Relaxed point defects in GdScO2 (R-3m)

Each is one defect in a periodic cell, named by the atoms that it adds and removes. Nearby atoms may have rearranged, and its site needn't be the most stable one. Unless it was free, the lattice is the bulk crystal's, which may come from another functional.

One interstitial Si atom (Gd16O32Sc16Si, net moment 1.5 μB), relaxed in r2SCAN with the lattice free:
65
Lattice="3.6429 -2.1032 -12.1858 -1.8215 -7.3632 12.1862 -5.466 -5.2591 -12.1862" pbc="T T T"
Gd -0.056 -6.343 -18.136
O -1.941 -7.337 -17.219
Sc -1.89 -7.344 -15.237
O -3.64 -10.493 -13.239
O -1.837 -7.37 -13.239
O 0.014 -4.129 -13.19
Gd -1.817 -5.248 -12.263
Gd -3.644 -8.409 -12.182
O -3.667 -12.631 -11.192
O -1.794 -9.476 -11.185
O 0.001 -6.278 -11.192
O 1.975 -3.238 -11.17
O -3.628 -6.307 -11.148
Sc -3.676 -12.627 -9.188
Sc -1.821 -9.461 -9.19
Sc -0.006 -6.271 -9.188
Sc -2.154 -3.33 -9.154
Sc 2.169 -3.35 -9.161
Sc -5.406 -9.46 -9.131
Sc -3.614 -6.357 -9.131
O -3.643 -12.646 -7.186
O -1.797 -9.475 -7.199
O 0.026 -6.291 -7.186
O -5.436 -9.449 -7.108
O -3.639 -6.337 -7.108
O -2.117 -3.289 -7.13
O 2.12 -3.322 -7.147
Gd 0 -4.126 -6.314
Gd -3.615 -10.549 -6.103
Gd -1.776 -7.363 -6.103
Gd -5.405 -7.392 -5.932
Gd 1.828 -7.29 -5.95
O -5.424 -11.616 -5.086
O -1.756 -5.263 -5.086
O 0.001 -2.098 -5.133
O -1.799 -11.53 -5.035
O -3.527 -8.476 -5.012
O -0.018 -8.445 -5.035
O 1.745 -5.16 -5.032
Sc -5.446 -11.604 -3.095
Sc -1.777 -5.25 -3.095
Sc 1.777 -5.201 -3.051
Sc 0.013 -2.105 -3.108
Sc -1.788 -11.497 -3.028
Sc -3.547 -8.465 -3.007
Sc -0.041 -8.472 -3.028
O -5.474 -11.57 -1.097
O -1.821 -5.243 -1.097
O 0.041 -2.121 -1.103
O -0.055 -8.457 -1.004
O -3.573 -8.45 -0.993
Gd -5.464 -9.469 -0.069
Gd -3.636 -6.302 -0.069
Gd -0.002 -6.311 -0.077
Gd -1.804 -3.154 -0.072
Gd -1.811 -9.467 0.341
O -3.78 -10.595 1.023
O -1.818 -7.197 1.023
O 0.01 -4.214 1.038
Sc -1.831 -6.979 3.033
Si -1.808 -9.469 3.475
O -1.848 -7.031 5.056
Gd -3.591 -8.439 5.916
Gd -0.065 -8.446 5.872
Gd -1.808 -7.37 12.115
